Relaxed crystal structures

Sm3OSF5 (Pm), relaxed in r2SCAN:
{"group": "Pm", "cell": {"a": 9.522, "b": 3.759, "c": 9.571, "beta": 119.61}, "sites": [["Sm", "1a", 0, 0, 0], ["Sm", "1a", 0.1679, 0, 0.6871], ["Sm", "1a", 0.4539, 0, 0.1413], ["Sm", "1b", 0.2737, 0.5, 0.3771], ["Sm", "1b", 0.574, 0.5, 0.8697], ["Sm", "1b", 0.7475, 0.5, 0.5589], ["O", "1a", 0.2526, 0, 0.2209], ["O", "1a", 0.4335, 0, 0.8858], ["S", "1a", 0.5406, 0, 0.6056], ["S", "1b", 0.196, 0.5, 0.9344], ["F", "1a", 0.1442, 0, 0.4343], ["F", "1a", 0.7115, 0, 0.3935], ["F", "1a", 0.7561, 0, 0.9991], ["F", "1a", 0.9166, 0, 0.7066], ["F", "1b", 0.0136, 0.5, 0.1536], ["F", "1b", 0.2996, 0.5, 0.6466], ["F", "1b", 0.4925, 0.5, 0.3205], ["F", "1b", 0.5977, 0.5, 0.1244], ["F", "1b", 0.8242, 0.5, 0.8407], ["F", "1b", 0.9911, 0.5, 0.5575]]}

SmZrF7 (P21), relaxed in r2SCAN:
{"group": "P2_1", "cell": {"a": 6.164, "b": 5.81, "c": 8.331, "beta": 102.7}, "sites": [["Sm", "2a", 0.155, 0, 0.1873], ["Zr", "2a", 0.3128, 0.9908, 0.7249], ["F", "2a", 0.0666, 0.2231, 0.711], ["F", "2a", 0.0526, 0.3098, 0.0247], ["F", "2a", 0.1014, 0.7215, 0.7088], ["F", "2a", 0.2637, -0.0015, 0.4786], ["F", "2a", 0.3579, 0.9856, 0.9715], ["F", "2a", 0.4484, 0.2519, 0.2676], ["F", "2a", 0.4418, 0.728, 0.2551]]}

K2SmF5 (Pnma), relaxed in r2SCAN:
{"group": "Pnma", "cell": {"a": 10.767, "b": 7.399, "c": 6.607}, "sites": [["K", "8d", 0.1713, 0.0035, 0.0326], ["Sm", "4c", 0.0035, 0.25, 0.5673], ["F", "4c", 0.0105, 0.25, 0.9065], ["F", "4c", 0.1707, 0.25, 0.3622], ["F", "4c", 0.3013, 0.25, 0.8319], ["F", "8d", 0.0803, 0.534, 0.6485]]}

TlSmF4 (Pnma), relaxed in r2SCAN:
{"group": "Pnma", "cell": {"a": 6.203, "b": 3.685, "c": 16.478}, "sites": [["Tl", "4c", 0.2142, 0.25, 0.2011], ["Sm", "4c", 0.253, 0.25, 0.945], ["F", "4c", 0.0041, 0.25, 0.0543], ["F", "4c", 0.0913, 0.25, 0.8212], ["F", "4c", 0.1088, 0.25, 0.3753], ["F", "4c", 0.1341, 0.25, 0.5335]]}

SmSnF7 (P21/c), relaxed in r2SCAN:
{"group": "P2_1/c", "cell": {"a": 9.046, "b": 5.63, "c": 12.172, "beta": 117.96}, "sites": [["Sm", "4e", 0.1877, 0.2413, 0.265], ["Sn", "4e", 0.2726, 0.7445, 0.0425], ["F", "4e", 0.027, 0.7394, 0.9464], ["F", "4e", 0.035, 0.5935, 0.7316], ["F", "4e", 0.2572, 0.5483, 0.1713], ["F", "4e", 0.2708, 0.0255, 0.1382], ["F", "4e", 0.2814, 0.0487, 0.4563], ["F", "4e", 0.2893, 0.5515, 0.4175], ["F", "4e", 0.4822, 0.231, 0.3611]]}

KSmF4 (Pnma), relaxed in r2SCAN:
{"group": "Pnma", "cell": {"a": 6.154, "b": 3.673, "c": 15.447}, "sites": [["K", "4c", 0.2226, 0.25, 0.2024], ["Sm", "4c", 0.2514, 0.25, 0.9401], ["F", "4c", 0.0045, 0.25, 0.058], ["F", "4c", 0.0913, 0.25, 0.8082], ["F", "4c", 0.1045, 0.25, 0.3669], ["F", "4c", 0.1357, 0.25, 0.5367]]}

Rb2NaSmF6 (Fm-3m), relaxed in r2SCAN:
{"group": "Fm-3m", "cell": {"a": 8.948}, "sites": [["Rb", "8c", 0.25, 0.25, 0.25], ["Na", "4a", 0, 0, 0], ["Sm", "4b", 0.5, 0.5, 0.5], ["F", "24e", 0.2514, 0, 0]]}

NaSmF4 (P1), relaxed in r2SCAN:
{"group": "P1", "cell": {"a": 6.032, "b": 7.021, "c": 7.029, "alpha": 62.3, "beta": 64.66, "gamma": 64.65}, "sites": [["Na", "1a", 0, 0, 0], ["Na", "1a", 0.0018, 0.4784, 0.4873], ["Na", "1a", 0.6662, 0.4237, 0.2271], ["Sm", "1a", 0.3337, 0.4952, 0.8226], ["Sm", "1a", 0.3388, 0.9957, 0.317], ["Sm", "1a", 0.6717, 0.9176, 0.728], ["F", "1a", 0.091, 0.2396, 0.0644], ["F", "1a", 0.0907, 0.7315, 0.5515], ["F", "1a", 0.3127, 0.8832, 0.7028], ["F", "1a", 0.3172, 0.3771, 0.2014], ["F", "1a", 0.3753, 0.2754, 0.6346], ["F", "1a", 0.384, 0.816, 0.0896], ["F", "1a", 0.5922, 0.622, 0.4489], ["F", "1a", 0.6126, 0.1261, 0.9435], ["F", "1a", 0.6998, 0.5392, 0.8203], ["F", "1a", 0.7022, 0.0038, 0.3516], ["F", "1a", 0.9284, 0.7041, 0.9767], ["F", "1a", 0.9315, 0.1614, 0.5161]]}

Cs2SmF5 (Pnma), relaxed in r2SCAN:
{"group": "Pnma", "cell": {"a": 11.98, "b": 7.704, "c": 7.223}, "sites": [["Cs", "8d", 0.17, 0.0017, 0.0392], ["Sm", "4c", 0.0025, 0.25, 0.5555], ["F", "4c", 0.0174, 0.25, 0.8645], ["F", "4c", 0.1585, 0.25, 0.3812], ["F", "4c", 0.3218, 0.25, 0.8576], ["F", "8d", 0.0664, 0.5332, 0.6394]]}

Rb3SmF6 (P21/c), relaxed in r2SCAN:
{"group": "P2_1/c", "cell": {"a": 6.621, "b": 6.902, "c": 11.371, "beta": 124.37}, "sites": [["Rb", "2a", 0, 0, 0], ["Rb", "4e", 0.2248, 0.0532, 0.7442], ["Sm", "2d", 0.5, 0, 0.5], ["F", "4e", 0.178, 0.1774, 0.4511], ["F", "4e", 0.2546, 0.738, 0.4252], ["F", "4e", 0.3955, 0.0612, 0.2785]]}

Cs2NaSmF6 (Fm-3m), relaxed in r2SCAN:
{"group": "Fm-3m", "cell": {"a": 9.122}, "sites": [["Cs", "8c", 0.25, 0.25, 0.25], ["Na", "4a", 0, 0, 0], ["Sm", "4b", 0.5, 0.5, 0.5], ["F", "24e", 0.2545, 0, 0]]}

SmHfF7 (P21), relaxed in r2SCAN:
{"group": "P2_1", "cell": {"a": 6.15, "b": 5.788, "c": 8.309, "beta": 102.63}, "sites": [["Sm", "2a", 0.156, 0, 0.1876], ["Hf", "2a", 0.3121, 0.9906, 0.7247], ["F", "2a", 0.0664, 0.2216, 0.711], ["F", "2a", 0.0543, 0.3119, 0.0253], ["F", "2a", 0.1012, 0.7224, 0.7084], ["F", "2a", 0.2638, 0.9983, 0.4793], ["F", "2a", 0.358, 0.9847, 0.9705], ["F", "2a", 0.4497, 0.2528, 0.2681], ["F", "2a", 0.4452, 0.7287, 0.2558]]}

SmHfF7 (P21/c), relaxed in r2SCAN:
{"group": "P2_1/c", "cell": {"a": 9.126, "b": 5.707, "c": 12.277, "beta": 118}, "sites": [["Sm", "4e", 0.1866, 0.2422, 0.266], ["Hf", "4e", 0.2732, 0.745, 0.0439], ["F", "4e", 0.0262, 0.7388, 0.9434], ["F", "4e", 0.0341, 0.5885, 0.7325], ["F", "4e", 0.2558, 0.5425, 0.1714], ["F", "4e", 0.2689, 0.02, 0.1432], ["F", "4e", 0.2807, 0.0463, 0.4543], ["F", "4e", 0.2865, 0.5426, 0.4194], ["F", "4e", 0.4793, 0.232, 0.3612]]}
